Relaxed structures: Im-3m W(110) on P4/mmm MnIr(112)

6 cells of W(110) on 2 of MnIr(112), with [1-1-1] along [11-1]; the film is strained by −0.3% and −3.6% in the plane and +1.6% along its normal. The learned potential PET-MAD placed the film on the substrate, for up to three pairs of terminations. DFT then relaxed up to 6 Å on each side of the interface, with the rest of the substrate held and the rest of the film rigid, and the same atoms of each slab alone.

The interface (Ir18Mn18W36), relaxed in r2SCAN+rVV10:
72
Lattice="0 5.2759 0 -7.7169 0 0 0 0 38.4" pbc="T T F"
Ir -3.859 1.902 7.232
Ir 0 1.902 7.232
Mn -3.859 4.54 7.232
Mn 0 4.54 7.232
Mn -5.788 0.675 8.548
Mn -1.929 0.675 8.548
Ir -5.788 3.313 8.548
Ir -1.929 3.313 8.548
Mn -3.859 2.086 9.864
Mn 0 2.086 9.864
Ir -3.859 4.724 9.864
Ir 0 4.724 9.864
Ir -5.788 0.859 11.179
Ir -1.929 0.859 11.179
Mn -5.788 3.497 11.179
Mn -1.929 3.497 11.179
Ir -3.859 2.27 12.495
Ir 0 2.27 12.495
Mn -3.859 4.908 12.495
Mn 0 4.908 12.495
Mn -5.796 1.038 13.82
Mn -1.922 1.044 13.844
Ir -5.786 3.684 13.817
Ir -1.931 3.688 13.817
Mn -0.013 2.411 15.08
Mn -3.848 2.466 15.117
Ir -7.715 5.05 15.148
Ir -3.852 5.103 15.113
Ir -5.8 1.251 16.434
Ir -1.935 1.244 16.495
Mn -5.725 3.864 16.464
Mn -1.962 3.879 16.518
Mn -7.673 0.242 17.676
Ir -7.676 2.882 17.689
Mn -3.928 5.1 17.676
Ir -3.895 2.434 17.781
W -5.329 1.208 19.715
W -5.327 3.876 19.745
W -2.66 0.479 19.818
W -2.657 3.142 19.82
W -0.155 2.038 19.975
W -0.162 4.688 19.984
W -4.014 2.14 22.047
W -6.556 0.356 22.134
W -6.552 2.989 22.121
W -4.012 4.776 22.052
W -1.449 1.241 22.158
W -1.436 3.876 22.159
W -2.727 0.368 24.38
W -5.281 1.243 24.379
W -0.14 2.121 24.397
W -2.728 3.006 24.383
W -5.28 3.881 24.381
W -0.141 4.758 24.39
W -6.574 0.364 26.655
W -1.43 1.243 26.655
W -4.002 2.123 26.655
W -6.574 3.002 26.655
W -1.43 3.881 26.655
W -4.002 4.761 26.655
W -2.712 0.365 28.913
W -5.285 1.245 28.913
W -0.14 2.124 28.913
W -2.712 3.003 28.913
W -5.285 3.883 28.913
W -0.14 4.762 28.913
W -6.569 0.365 31.101
W -1.424 1.245 31.101
W -3.996 2.124 31.101
W -6.569 3.003 31.101
W -1.424 3.883 31.101
W -3.996 4.762 31.101

The strained slab of Im-3m W(110) alone (W36), relaxed in r2SCAN+rVV10:
36
Lattice="0 5.2759 0 -7.7169 0 0 0 0 25.6" pbc="T T F"
W -2.699 0.367 7.174
W -5.271 1.246 7.175
W -0.126 2.126 7.174
W -2.699 3.005 7.175
W -5.271 3.884 7.174
W -0.126 4.763 7.175
W -6.557 0.367 9.385
W -1.413 1.246 9.385
W -3.985 2.125 9.385
W -6.557 3.005 9.385
W -1.413 3.884 9.385
W -3.985 4.763 9.385
W -2.699 0.366 11.665
W -5.271 1.246 11.665
W -0.127 2.125 11.665
W -2.699 3.004 11.665
W -5.271 3.884 11.665
W -0.127 4.763 11.665
W -6.558 0.367 13.936
W -1.413 1.246 13.936
W -3.985 2.125 13.936
W -6.558 3.004 13.936
W -1.413 3.884 13.936
W -3.985 4.763 13.936
W -2.696 0.368 16.194
W -5.268 1.247 16.194
W -0.123 2.127 16.194
W -2.696 3.006 16.194
W -5.268 3.885 16.194
W -0.123 4.764 16.194
W -6.552 0.368 18.383
W -1.407 1.247 18.383
W -3.979 2.127 18.383
W -6.552 3.006 18.383
W -1.407 3.885 18.383
W -3.979 4.764 18.383
